Relaxed surfaces of Cr4Al (I4/m)

Miller indices refer to the conventional cell with roughly a = 6.5 Å, c = 2.9 Å. A slab's termination, or an adsorbate's site, needn't be the most stable one. Unless it was free, the lattice is the bulk crystal's, which may come from another functional.

A (121) slab with H added as an adsorbate (10 Al, 40 Cr and 1 H atoms), relaxed in RPBE with the first 30 atoms held:
51
Lattice="7.2254 0 0 -2.4463 8.5285 0 0 0 22.7673" pbc="T T F"
Al 3.624 2.524 5.816
Al -1.212 6.788 5.816
Cr 1.282 0.955 5.93
Cr 1.125 3.431 5.935
Cr 3.671 5.219 5.93
Cr 3.514 7.696 5.935
Cr 5.97 4.118 5.965
Cr 1.134 8.382 5.965
Cr 6.104 1.595 6.054
Cr 1.268 5.859 6.054
Cr 4.749 0.878 7.966
Cr 2.351 1.638 8.043
Cr 0.048 2.618 8.018
Al 2.403 4.257 8.046
Cr -0.086 5.142 7.966
Cr 4.74 5.903 8.043
Cr 2.437 6.882 8.018
Al -2.433 8.522 8.046
Cr 4.85 3.376 8.085
Cr 0.015 7.64 8.085
Cr 3.655 0.082 10.11
Al 6.002 1.722 10.134
Cr 3.533 2.602 10.073
Cr -1.18 4.346 10.11
Al 1.166 5.986 10.134
Cr -1.303 6.866 10.073
Cr 1.246 0.841 10.195
Cr 1.124 3.362 10.157
Cr 3.636 5.106 10.195
Cr 3.513 7.626 10.157
Cr 7.15 0.073 12.185
Cr 4.73 0.821 12.246
Cr 2.429 1.811 12.224
Al 4.772 3.444 12.206
Cr 2.32 4.325 12.188
Cr -0.106 5.092 12.249
Cr 4.825 6.067 12.23
Al -0.074 7.719 12.224
Cr 0.034 2.562 12.304
Cr 2.417 6.83 12.299
Cr 5.918 1.809 14.198
Cr 1.052 6.113 14.212
Cr 3.66 0.012 14.334
Cr 3.531 2.51 14.346
Cr 1.197 3.592 14.295
Cr -1.211 4.262 14.335
Cr -1.335 6.742 14.337
Cr 3.588 7.868 14.296
Al 1.168 0.925 14.449
Al 3.523 5.214 14.446
H 5.111 2.954 15.361

A (121) slab with H added as an adsorbate (10 Al, 40 Cr and 1 H atoms, net moment 0.1 μB), relaxed in RPBE with the first 30 atoms held:
51
Lattice="7.2254 0 0 -2.4463 8.5285 0 0 0 22.7673" pbc="T T F"
Al 3.624 2.524 5.816
Al -1.212 6.788 5.816
Cr 1.282 0.955 5.93
Cr 1.125 3.431 5.935
Cr 3.671 5.219 5.93
Cr 3.514 7.696 5.935
Cr 5.97 4.118 5.965
Cr 1.134 8.382 5.965
Cr 6.104 1.595 6.054
Cr 1.268 5.859 6.054
Cr 4.749 0.878 7.966
Cr 2.351 1.638 8.043
Cr 0.048 2.618 8.018
Al 2.403 4.257 8.046
Cr -0.086 5.142 7.966
Cr 4.74 5.903 8.043
Cr 2.437 6.882 8.018
Al -2.433 8.522 8.046
Cr 4.85 3.376 8.085
Cr 0.015 7.64 8.085
Cr 3.655 0.082 10.11
Al 6.002 1.722 10.134
Cr 3.533 2.602 10.073
Cr -1.18 4.346 10.11
Al 1.166 5.986 10.134
Cr -1.303 6.866 10.073
Cr 1.246 0.841 10.195
Cr 1.124 3.362 10.157
Cr 3.636 5.106 10.195
Cr 3.513 7.626 10.157
Cr 7.152 0.068 12.179
Cr 2.428 1.809 12.227
Al 4.766 3.452 12.228
Cr 2.318 4.33 12.179
Cr -0.106 5.086 12.246
Cr 4.817 6.069 12.223
Al -0.066 7.713 12.217
Cr 4.732 0.821 12.252
Cr 0.03 2.564 12.303
Cr 2.42 6.828 12.304
Cr 5.899 1.854 14.21
Cr 1.05 6.077 14.227
Cr 3.487 2.48 14.336
Cr 1.223 3.559 14.281
Cr -1.152 4.289 14.338
Cr -1.351 6.769 14.319
Cr 3.588 7.852 14.3
Cr 1.203 8.518 14.329
Al 1.155 0.916 14.447
Al 3.558 5.169 14.439
H 0.329 4.699 15.398

A (121) slab with OH added as an adsorbate (10 Al, 40 Cr, 1 H and 1 O atoms, net moment 0.5 μB), relaxed in RPBE with the first 30 atoms held:
52
Lattice="7.2254 0 0 -2.4463 8.5285 0 0 0 22.7673" pbc="T T F"
Al 3.624 2.524 5.816
Al -1.212 6.788 5.816
Cr 1.282 0.955 5.93
Cr 1.125 3.431 5.935
Cr 3.671 5.219 5.93
Cr 3.514 7.696 5.935
Cr 5.97 4.118 5.965
Cr 1.134 8.382 5.965
Cr 6.104 1.595 6.054
Cr 1.268 5.859 6.054
Cr 4.749 0.878 7.966
Cr 2.351 1.638 8.043
Cr 0.048 2.618 8.018
Al 2.403 4.257 8.046
Cr -0.086 5.142 7.966
Cr 4.74 5.903 8.043
Cr 2.437 6.882 8.018
Al -2.433 8.522 8.046
Cr 4.85 3.376 8.085
Cr 0.015 7.64 8.085
Cr 3.655 0.082 10.11
Al 6.002 1.722 10.134
Cr 3.533 2.602 10.073
Cr -1.18 4.346 10.11
Al 1.166 5.986 10.134
Cr -1.303 6.866 10.073
Cr 1.246 0.841 10.195
Cr 1.124 3.362 10.157
Cr 3.636 5.106 10.195
Cr 3.513 7.626 10.157
Cr 7.149 0.075 12.185
Cr 2.426 1.81 12.215
Al 4.777 3.44 12.216
Cr 2.324 4.323 12.188
Cr -0.105 5.095 12.241
Cr 4.83 6.062 12.23
Al -0.076 7.719 12.217
Cr 4.73 0.82 12.253
Cr 0.032 2.563 12.313
Cr 2.417 6.832 12.287
Cr 1.033 6.12 14.204
Cr 5.95 1.738 14.251
Cr 1.214 3.594 14.268
Cr -1.331 6.735 14.327
Cr 3.59 7.875 14.283
Cr 1.222 8.519 14.316
Al 1.199 0.911 14.441
Cr 3.501 2.545 14.373
Cr 5.976 4.312 14.377
Al 3.477 5.272 14.423
O 5.131 2.909 15.667
H 5.237 2.771 16.621

A (121) slab with OH added as an adsorbate (10 Al, 40 Cr, 1 H and 1 O atoms, net moment 0.8 μB), relaxed in RPBE with the first 30 atoms held:
52
Lattice="7.2254 0 0 -2.4463 8.5285 0 0 0 22.7673" pbc="T T F"
Al 3.624 2.524 5.816
Al -1.212 6.788 5.816
Cr 1.282 0.955 5.93
Cr 1.125 3.431 5.935
Cr 3.671 5.219 5.93
Cr 3.514 7.696 5.935
Cr 5.97 4.118 5.965
Cr 1.134 8.382 5.965
Cr 6.104 1.595 6.054
Cr 1.268 5.859 6.054
Cr 4.749 0.878 7.966
Cr 2.351 1.638 8.043
Cr 0.048 2.618 8.018
Al 2.403 4.257 8.046
Cr -0.086 5.142 7.966
Cr 4.74 5.903 8.043
Cr 2.437 6.882 8.018
Al -2.433 8.522 8.046
Cr 4.85 3.376 8.085
Cr 0.015 7.64 8.085
Cr 3.655 0.082 10.11
Al 6.002 1.722 10.134
Cr 3.533 2.602 10.073
Cr -1.18 4.346 10.11
Al 1.166 5.986 10.134
Cr -1.303 6.866 10.073
Cr 1.246 0.841 10.195
Cr 1.124 3.362 10.157
Cr 3.636 5.106 10.195
Cr 3.513 7.626 10.157
Cr 7.152 0.064 12.171
Cr 2.427 1.799 12.226
Al 4.764 3.455 12.218
Cr 2.302 4.339 12.177
Cr -0.1 5.079 12.245
Cr 4.825 6.082 12.224
Al -0.06 7.71 12.23
Cr 4.737 0.819 12.258
Cr 0.026 2.562 12.295
Cr 2.417 6.828 12.301
Cr 5.889 1.859 14.195
Cr 3.596 0.118 14.333
Cr 3.5 2.459 14.313
Cr 1.206 3.599 14.288
Cr -1.129 4.256 14.327
Cr 1.155 6.084 14.311
Cr -1.343 6.751 14.311
Al 3.629 5.078 14.394
Cr 3.601 7.777 14.353
Al 1.111 0.927 14.452
O 2.009 7.423 15.685
H 1.936 7.519 16.647

A (121) slab with OH added as an adsorbate (10 Al, 40 Cr, 1 H and 1 O atoms, net moment 0.4 μB), relaxed in RPBE with the first 30 atoms held:
52
Lattice="7.2254 0 0 -2.4463 8.5285 0 0 0 22.7673" pbc="T T F"
Al 3.624 2.524 5.816
Al -1.212 6.788 5.816
Cr 1.282 0.955 5.93
Cr 1.125 3.431 5.935
Cr 3.671 5.219 5.93
Cr 3.514 7.696 5.935
Cr 5.97 4.118 5.965
Cr 1.134 8.382 5.965
Cr 6.104 1.595 6.054
Cr 1.268 5.859 6.054
Cr 4.749 0.878 7.966
Cr 2.351 1.638 8.043
Cr 0.048 2.618 8.018
Al 2.403 4.257 8.046
Cr -0.086 5.142 7.966
Cr 4.74 5.903 8.043
Cr 2.437 6.882 8.018
Al -2.433 8.522 8.046
Cr 4.85 3.376 8.085
Cr 0.015 7.64 8.085
Cr 3.655 0.082 10.11
Al 6.002 1.722 10.134
Cr 3.533 2.602 10.073
Cr -1.18 4.346 10.11
Al 1.166 5.986 10.134
Cr -1.303 6.866 10.073
Cr 1.246 0.841 10.195
Cr 1.124 3.362 10.157
Cr 3.636 5.106 10.195
Cr 3.513 7.626 10.157
Cr 7.151 0.069 12.175
Cr 4.728 0.825 12.247
Cr 2.424 1.812 12.227
Al 4.771 3.455 12.232
Cr 2.314 4.335 12.184
Cr 4.811 6.064 12.215
Al -0.064 7.71 12.213
Cr 0.034 2.565 12.304
Cr -0.1 5.077 12.254
Cr 2.414 6.827 12.305
Cr 5.884 1.85 14.187
Cr 3.486 2.485 14.337
Cr 1.273 3.514 14.311
Cr 1.029 6.105 14.286
Cr -1.41 6.806 14.294
Cr 3.577 7.861 14.293
Cr 1.199 8.51 14.317
Al 1.157 0.905 14.445
Cr -1.173 4.313 14.379
Al 3.563 5.184 14.405
O 0.344 4.674 15.69
H 0.422 4.606 16.655

A (121) slab (10 Al and 40 Cr atoms), relaxed in RPBE with the first 30 atoms held:
50
Lattice="7.2254 0 0 -2.4463 8.5285 0 0 0 22.7673" pbc="T T F"
Al 3.624 2.524 5.816
Al -1.212 6.788 5.816
Cr 1.282 0.955 5.93
Cr 1.125 3.431 5.935
Cr 3.671 5.219 5.93
Cr 3.514 7.696 5.935
Cr 5.97 4.118 5.965
Cr 1.134 8.382 5.965
Cr 6.104 1.595 6.054
Cr 1.268 5.859 6.054
Cr 4.749 0.878 7.966
Cr 2.351 1.638 8.043
Cr 0.048 2.618 8.018
Al 2.403 4.257 8.046
Cr -0.086 5.142 7.966
Cr 4.74 5.903 8.043
Cr 2.437 6.882 8.018
Al -2.433 8.522 8.046
Cr 4.85 3.376 8.085
Cr 0.015 7.64 8.085
Cr 3.655 0.082 10.11
Al 6.002 1.722 10.134
Cr 3.533 2.602 10.073
Cr -1.18 4.346 10.11
Al 1.166 5.986 10.134
Cr -1.303 6.866 10.073
Cr 1.246 0.841 10.195
Cr 1.124 3.362 10.157
Cr 3.636 5.106 10.195
Cr 3.513 7.626 10.157
Cr 7.155 0.067 12.183
Cr 4.732 0.825 12.249
Cr 2.429 1.804 12.224
Al 4.766 3.45 12.223
Cr 2.319 4.331 12.183
Cr -0.104 5.09 12.249
Cr 4.818 6.07 12.224
Al -0.069 7.714 12.222
Cr 0.03 2.565 12.301
Cr 2.42 6.83 12.301
Cr 5.901 1.847 14.212
Cr 1.066 6.112 14.213
Cr 3.655 0.011 14.332
Cr 3.498 2.488 14.338
Cr 1.199 3.59 14.302
Cr -1.18 4.275 14.334
Cr -1.337 6.754 14.338
Cr 3.589 7.853 14.3
Al 1.156 0.92 14.453
Al 3.546 5.184 14.452
